Relaxed structures from a DFT study of Pt(MeCp)Me3 adsorbed on Si(100)-(2×1), with one F on each dimer atom

They can include metastable forms and reference structures, such as a clean host or a free molecule. Learned potentials proposed many of the starting structures, and made any amorphous part.

A slab (C9F8H32PtSi56), relaxed in r2SCAN+rVV10 with the first 32 atoms held:
106
Lattice="10.8715 0 0 0 10.8715 0 0 0 31" pbc="T T F"
H 0.805 0.805 5.004
H 6.24 0.804 5
H 1.912 1.912 5.004
H 7.35 1.914 5
H 3.523 3.523 5.004
H 8.957 3.522 5
H 4.63 4.63 5.004
H 10.068 4.632 5
H 0.804 6.24 5
H 6.241 6.241 5.004
H 7.348 7.348 5.004
H 1.914 7.35 5
H 3.522 8.957 5
H 8.959 8.959 5.004
H 4.632 10.068 5
H 10.066 10.066 5.004
Si 0 0 5.927
Si 5.436 0 5.927
Si 2.718 2.718 5.927
Si 8.154 2.718 5.927
Si 0 5.436 5.927
Si 5.436 5.436 5.927
Si 2.718 8.154 5.927
Si 8.154 8.154 5.927
Si 4.077 1.359 7.286
Si 9.513 1.359 7.286
Si 1.359 4.077 7.286
Si 6.795 4.077 7.286
Si 4.077 6.795 7.286
Si 9.513 6.795 7.286
Si 1.359 9.513 7.286
Si 6.795 9.513 7.286
Si 8.135 0.023 8.642
Si 5.455 2.701 8.644
Si 10.848 2.738 8.64
Si 8.172 5.416 8.643
Si 2.7 5.457 8.644
Si 0.024 8.133 8.644
Si 5.416 8.171 8.642
Si 2.738 10.849 8.643
Si 1.353 1.356 9.922
Si 4.08 4.082 9.934
Si 6.792 6.793 9.932
Si 9.517 9.517 9.925
Si 6.796 1.362 10.069
Si 9.512 4.078 10.069
Si 1.365 6.796 10.074
Si 4.075 9.505 10.069
Si 2.707 2.719 11.239
Si 8.156 8.159 11.243
Si 0.003 -0.001 11.26
Si 5.437 5.44 11.274
Si 8.151 2.723 11.466
Si 0.003 5.436 11.457
Si 2.727 8.147 11.478
Si 5.436 10.865 11.45
Si 9.569 1.306 12.727
Si 4.007 1.409 12.692
Si 1.418 4.018 12.721
Si 6.74 4.137 12.745
Si 9.454 6.857 12.709
Si 6.853 9.451 12.716
Si 1.306 9.568 12.736
Si 4.141 6.733 12.763
Si 2.219 0.51 13.929
Si 0.502 2.219 13.931
Si 4.926 3.192 13.912
Si 7.674 5.941 13.945
Si 10.363 8.655 13.925
Si 8.653 10.37 13.921
Si 3.216 4.917 13.95
Si 5.951 7.663 13.958
F 2.634 0.133 15.431
F 0.101 2.616 15.432
F 5.335 2.661 15.367
F 2.747 5.3 15.433
F 8.209 5.522 15.398
F 5.552 8.175 15.422
F 10.736 8.259 15.433
F 8.257 10.761 15.427
H 5.597 5.089 16.066
H 7.797 2.687 16.351
H 5.929 0.756 16.933
C 5.609 5.541 17.069
H 6.385 6.308 17.102
H 4.641 6.006 17.252
C 7.736 2.815 17.421
H 4.108 2.579 17.553
H 3.463 4.213 17.831
H 8.964 4.658 17.786
C 6.301 0.714 17.957
H 6.956 10.714 18.035
C 4.109 3.433 18.232
C 8.361 3.858 18.184
C 7.047 1.953 18.314
Pt 6.055 4.077 18.443
H 5.454 0.556 18.625
H 3.726 3.123 19.207
C 8.049 3.64 19.544
H 4.254 5.701 19.536
C 7.218 2.478 19.635
C 5.269 5.41 19.804
H 5.899 6.301 19.84
H 8.355 4.262 20.371
H 6.834 2.035 20.541
H 5.255 4.932 20.785

A slab (C9F8H32PtSi56), relaxed in r2SCAN+rVV10 with the first 32 atoms held:
106
Lattice="10.8715 0 0 0 10.8715 0 0 0 31" pbc="T T F"
H 0.805 0.805 5.004
H 6.24 0.804 5
H 1.912 1.912 5.004
H 7.35 1.914 5
H 3.523 3.523 5.004
H 8.957 3.522 5
H 4.63 4.63 5.004
H 10.068 4.632 5
H 0.804 6.24 5
H 6.241 6.241 5.004
H 7.348 7.348 5.004
H 1.914 7.35 5
H 3.522 8.957 5
H 8.959 8.959 5.004
H 4.632 10.068 5
H 10.066 10.066 5.004
Si 0 0 5.927
Si 5.436 0 5.927
Si 2.718 2.718 5.927
Si 8.154 2.718 5.927
Si 0 5.436 5.927
Si 5.436 5.436 5.927
Si 2.718 8.154 5.927
Si 8.154 8.154 5.927
Si 4.077 1.359 7.286
Si 9.513 1.359 7.286
Si 1.359 4.077 7.286
Si 6.795 4.077 7.286
Si 4.077 6.795 7.286
Si 9.513 6.795 7.286
Si 1.359 9.513 7.286
Si 6.795 9.513 7.286
Si 8.135 0.021 8.644
Si 5.459 2.699 8.643
Si 10.852 2.736 8.642
Si 8.174 5.412 8.642
Si 2.699 5.458 8.643
Si 0.021 8.137 8.644
Si 5.413 8.174 8.64
Si 2.736 10.852 8.644
Si 1.357 1.359 9.933
Si 4.081 4.08 9.928
Si 6.789 6.79 9.921
Si 9.517 9.519 9.933
Si 6.798 1.36 10.073
Si 9.512 4.069 10.069
Si 1.362 6.799 10.07
Si 4.075 9.513 10.07
Si 2.723 2.719 11.248
Si 8.148 8.149 11.235
Si -0.001 0.007 11.273
Si 5.435 5.438 11.261
Si 0.003 5.431 11.449
Si 5.435 0.001 11.459
Si 8.16 2.709 11.475
Si 2.716 8.16 11.469
Si 4.017 1.417 12.722
Si 1.419 4.017 12.713
Si 6.739 4.13 12.729
Si 4.132 6.742 12.735
Si 9.449 6.846 12.696
Si 6.855 9.448 12.708
Si 1.306 9.58 12.741
Si 9.573 1.298 12.763
Si 4.929 3.221 13.929
Si 3.215 4.933 13.928
Si 7.655 5.94 13.92
Si 5.946 7.653 13.928
Si 10.374 8.63 13.915
Si 8.646 10.348 13.943
Si 2.225 0.511 13.955
Si 0.51 2.233 13.953
F 2.712 0.113 15.428
F 0.123 2.747 15.42
F 5.317 2.831 15.435
F 2.813 5.316 15.432
F 8.062 5.56 15.426
F 5.578 8.054 15.436
F 10.822 8.099 15.359
F 8.129 10.734 15.411
H 10.869 10.525 16.084
H 8.431 8.16 16.511
H 9.913 0.849 17.006
H 10.34 6.24 17.045
C 10.742 0.143 17.06
H 0.788 0.682 17.29
H 1.313 8.046 17.472
C 8.563 8.322 17.57
H 2.004 9.665 17.72
H 7.387 10.196 17.949
C 9.991 6.211 18.077
H 9.316 5.356 18.172
C 1.367 8.895 18.155
C 7.996 9.394 18.336
C 9.284 7.47 18.445
Pt 10.321 9.578 18.473
H 10.849 6.035 18.727
H 1.795 8.575 19.106
H 1.354 0.258 19.489
C 8.377 9.204 19.682
C 0.331 0.028 19.785
H 10.621 0.95 19.813
C 9.191 8.029 19.758
H 8.125 9.852 20.508
H 9.617 7.603 20.654
H 0.342 10.441 20.775

A slab (C9F8H32PtSi56), relaxed in r2SCAN+rVV10 with the first 32 atoms held:
106
Lattice="10.8715 0 0 0 10.8715 0 0 0 31" pbc="T T F"
H 0.805 0.805 5.004
H 6.24 0.804 5
H 1.912 1.912 5.004
H 7.35 1.914 5
H 3.523 3.523 5.004
H 8.957 3.522 5
H 4.63 4.63 5.004
H 10.068 4.632 5
H 0.804 6.24 5
H 6.241 6.241 5.004
H 7.348 7.348 5.004
H 1.914 7.35 5
H 3.522 8.957 5
H 8.959 8.959 5.004
H 4.632 10.068 5
H 10.066 10.066 5.004
Si 0 0 5.927
Si 5.436 0 5.927
Si 2.718 2.718 5.927
Si 8.154 2.718 5.927
Si 0 5.436 5.927
Si 5.436 5.436 5.927
Si 2.718 8.154 5.927
Si 8.154 8.154 5.927
Si 4.077 1.359 7.286
Si 9.513 1.359 7.286
Si 1.359 4.077 7.286
Si 6.795 4.077 7.286
Si 4.077 6.795 7.286
Si 9.513 6.795 7.286
Si 1.359 9.513 7.286
Si 6.795 9.513 7.286
Si 8.134 0.025 8.64
Si 5.456 2.698 8.643
Si 10.85 2.737 8.643
Si 8.174 5.415 8.643
Si 2.701 5.456 8.642
Si 0.023 8.134 8.643
Si 5.415 8.172 8.643
Si 2.737 10.851 8.645
Si 1.356 1.358 9.931
Si 4.078 4.076 9.931
Si 6.792 6.792 9.93
Si 9.517 9.521 9.921
Si 6.795 1.36 10.071
Si 9.512 4.075 10.07
Si 1.366 6.796 10.069
Si 4.077 9.51 10.071
Si 8.153 8.167 11.235
Si 2.713 2.72 11.254
Si 5.438 5.429 11.264
Si 0.001 10.87 11.263
Si 8.152 2.719 11.468
Si 0.006 5.436 11.453
Si 2.725 8.149 11.471
Si 5.437 10.869 11.46
Si 9.567 1.303 12.733
Si 4.016 1.415 12.716
Si 1.418 4.025 12.73
Si 6.737 4.131 12.743
Si 4.144 6.731 12.74
Si 9.459 6.867 12.688
Si 6.856 9.451 12.721
Si 1.306 9.566 12.736
Si 2.216 0.507 13.931
Si 0.502 2.22 13.931
Si 4.927 3.206 13.938
Si 3.224 4.929 13.948
Si 7.685 5.941 13.915
Si 5.946 7.655 13.945
Si 10.365 8.65 13.927
Si 8.655 10.364 13.932
F 8.261 5.489 15.341
F 2.608 0.127 15.438
F 0.111 2.615 15.437
F 5.293 2.735 15.426
F 2.803 5.317 15.444
F 5.483 8.145 15.395
F 10.745 8.235 15.429
F 8.261 10.754 15.437
H 8.162 3.137 16.246
H 6.153 5.079 16.396
H 7.919 7.489 16.816
H 5.177 6.371 17.147
C 8.036 2.696 17.236
H 8.694 1.826 17.294
H 7.009 2.344 17.33
H 9.923 4.961 17.349
C 5.727 5.45 17.335
H 5.039 4.698 17.726
C 7.503 7.598 17.822
H 6.557 8.133 17.762
C 9.337 4.718 18.222
C 8.38 3.672 18.306
H 8.201 8.175 18.431
Pt 7.277 5.729 18.662
H 5.1 7.141 19.261
C 9.406 5.372 19.497
C 7.833 3.69 19.629
H 10.05 6.199 19.753
C 5.859 6.632 19.853
H 7.096 3.002 20.013
C 8.484 4.731 20.36
H 5.379 5.864 20.463
H 6.351 7.36 20.5
H 8.286 5.002 21.386

A slab (C9F8H32PtSi56), relaxed in r2SCAN+rVV10 with the first 32 atoms held:
106
Lattice="10.8715 0 0 0 10.8715 0 0 0 31" pbc="T T F"
H 0.805 0.805 5.004
H 6.24 0.804 5
H 1.912 1.912 5.004
H 7.35 1.914 5
H 3.523 3.523 5.004
H 8.957 3.522 5
H 4.63 4.63 5.004
H 10.068 4.632 5
H 0.804 6.24 5
H 6.241 6.241 5.004
H 7.348 7.348 5.004
H 1.914 7.35 5
H 3.522 8.957 5
H 8.959 8.959 5.004
H 4.632 10.068 5
H 10.066 10.066 5.004
Si 0 0 5.927
Si 5.436 0 5.927
Si 2.718 2.718 5.927
Si 8.154 2.718 5.927
Si 0 5.436 5.927
Si 5.436 5.436 5.927
Si 2.718 8.154 5.927
Si 8.154 8.154 5.927
Si 4.077 1.359 7.286
Si 9.513 1.359 7.286
Si 1.359 4.077 7.286
Si 6.795 4.077 7.286
Si 4.077 6.795 7.286
Si 9.513 6.795 7.286
Si 1.359 9.513 7.286
Si 6.795 9.513 7.286
Si 8.133 0.017 8.643
Si 5.455 2.697 8.644
Si 10.851 2.743 8.64
Si 8.174 5.417 8.643
Si 2.696 5.455 8.642
Si 0.019 8.133 8.643
Si 5.42 8.174 8.642
Si 2.741 10.852 8.642
Si 1.364 1.367 9.921
Si 4.072 4.075 9.929
Si 6.797 6.795 9.932
Si 9.508 9.507 9.931
Si 6.794 1.355 10.07
Si 9.514 4.079 10.071
Si 1.357 6.792 10.071
Si 4.084 9.513 10.069
Si 10.87 0.011 11.233
Si 5.428 5.437 11.249
Si 2.718 2.717 11.263
Si 8.157 8.145 11.27
Si 8.154 2.715 11.456
Si 10.868 5.438 11.471
Si 2.723 8.153 11.452
Si 5.443 10.866 11.471
Si 9.572 1.297 12.716
Si 4.024 1.412 12.734
Si 1.413 4.02 12.735
Si 6.731 4.132 12.708
Si 4.135 6.741 12.727
Si 6.86 9.447 12.743
Si 1.304 9.583 12.688
Si 9.455 6.848 12.755
Si 2.211 0.495 13.924
Si 0.5 2.207 13.928
Si 4.935 3.224 13.928
Si 3.221 4.937 13.93
Si 7.638 5.918 13.938
Si 5.937 7.645 13.948
Si 10.402 8.664 13.921
Si 8.664 10.375 13.944
F 2.587 0.082 15.427
F 0.104 2.586 15.435
F 5.33 2.845 15.434
F 2.836 5.332 15.437
F 7.991 5.421 15.42
F 5.502 8.032 15.44
F 0.106 8.236 15.356
F 8.211 10.87 15.396
H 0.005 5.844 16.201
H 8.841 7.762 16.319
H 10.54 10.175 16.94
H 7.814 9.02 17.064
H 0.55 4.514 17.22
H 9.716 4.962 17.206
C 10.73 5.359 17.168
C 8.357 8.093 17.245
H 1.679 7.658 17.462
H 7.653 7.323 17.566
H 9.119 10.758 17.837
C 10.069 10.234 17.925
C 0.119 6.302 18.289
C 1.055 7.369 18.294
H 10.723 10.792 18.598
Pt 9.829 8.327 18.668
H 7.599 9.679 19.207
C 10.376 6.257 19.58
C 1.044 7.973 19.595
C 8.33 9.15 19.817
H 9.635 5.539 19.898
H 1.656 8.801 19.916
C 0.093 7.28 20.383
H 7.828 8.347 20.358
H 8.773 9.85 20.527
H 10.709 7.505 21.407

A slab (C9F8H32PtSi56), relaxed in r2SCAN+rVV10 with the first 32 atoms held:
106
Lattice="10.8715 0 0 0 10.8715 0 0 0 31" pbc="T T F"
H 0.805 0.805 5.004
H 6.24 0.804 5
H 1.912 1.912 5.004
H 7.35 1.914 5
H 3.523 3.523 5.004
H 8.957 3.522 5
H 4.63 4.63 5.004
H 10.068 4.632 5
H 0.804 6.24 5
H 6.241 6.241 5.004
H 7.348 7.348 5.004
H 1.914 7.35 5
H 3.522 8.957 5
H 8.959 8.959 5.004
H 4.632 10.068 5
H 10.066 10.066 5.004
Si 0 0 5.927
Si 5.436 0 5.927
Si 2.718 2.718 5.927
Si 8.154 2.718 5.927
Si 0 5.436 5.927
Si 5.436 5.436 5.927
Si 2.718 8.154 5.927
Si 8.154 8.154 5.927
Si 4.077 1.359 7.286
Si 9.513 1.359 7.286
Si 1.359 4.077 7.286
Si 6.795 4.077 7.286
Si 4.077 6.795 7.286
Si 9.513 6.795 7.286
Si 1.359 9.513 7.286
Si 6.795 9.513 7.286
Si 8.147 0.016 8.642
Si 5.454 2.703 8.639
Si 10.848 2.737 8.642
Si 8.172 5.412 8.645
Si 2.701 5.454 8.641
Si 0.015 8.148 8.644
Si 5.414 8.172 8.645
Si 2.736 10.847 8.643
Si 1.347 1.347 9.926
Si 4.074 4.074 9.938
Si 6.789 6.787 9.932
Si 6.804 1.362 10.045
Si 1.36 6.805 10.049
Si 9.523 9.526 9.959
Si 9.512 4.071 10.074
Si 4.072 9.51 10.073
Si 2.71 2.693 11.24
Si 0.009 0.022 11.307
Si 5.428 5.434 11.274
Si 8.154 8.145 11.252
Si 5.454 0.008 11.429
Si 0.012 5.447 11.434
Si 8.148 2.703 11.462
Si 2.7 8.154 11.465
Si 4.046 1.426 12.68
Si 1.44 4.028 12.671
Si 6.752 4.133 12.737
Si 4.125 6.753 12.741
Si 9.455 6.835 12.717
Si 6.84 9.45 12.706
Si 9.548 1.299 12.768
Si 1.29 9.562 12.757
Si 4.939 3.22 13.911
Si 3.223 4.929 13.914
Si 7.648 5.948 13.932
Si 5.942 7.655 13.929
Si 10.352 8.624 13.941
Si 8.629 10.333 13.941
Si 2.668 0.103 14.047
Si 0.029 2.751 14.045
F 9.881 3.905 14.558
F 3.725 9.949 14.726
F 5.274 2.798 15.431
F 2.794 5.251 15.433
F 10.697 8.158 15.443
F 8.15 10.642 15.446
F 7.959 5.633 15.473
F 5.623 7.991 15.463
C 1.946 0.965 15.583
C 0.826 2.075 15.634
H 2.885 1.378 15.989
H 8.678 2.232 15.98
H 1.246 3.002 16.058
H 1.824 9.716 16.467
C 1.395 10.708 16.468
C 10.63 1.488 16.57
C 0.027 0.114 16.733
C 9.332 2.168 16.857
H 10.197 10.273 17.148
H 9.492 3.192 17.204
H 8.782 1.622 17.624
Pt 1.253 1.112 18.279
H 1.602 3.621 18.8
H 3.788 1.275 18.862
C 2.983 0.701 19.337
H 3.239 10.514 19.285
C 1.039 2.865 19.36
H 10.865 3.177 19.418
H 0.121 10.14 19.625
H 9.974 0.753 19.681
C 0.11 0.348 19.772
H 2.915 1.008 20.381
H 1.451 2.8 20.367
H 0.54 0.609 20.735
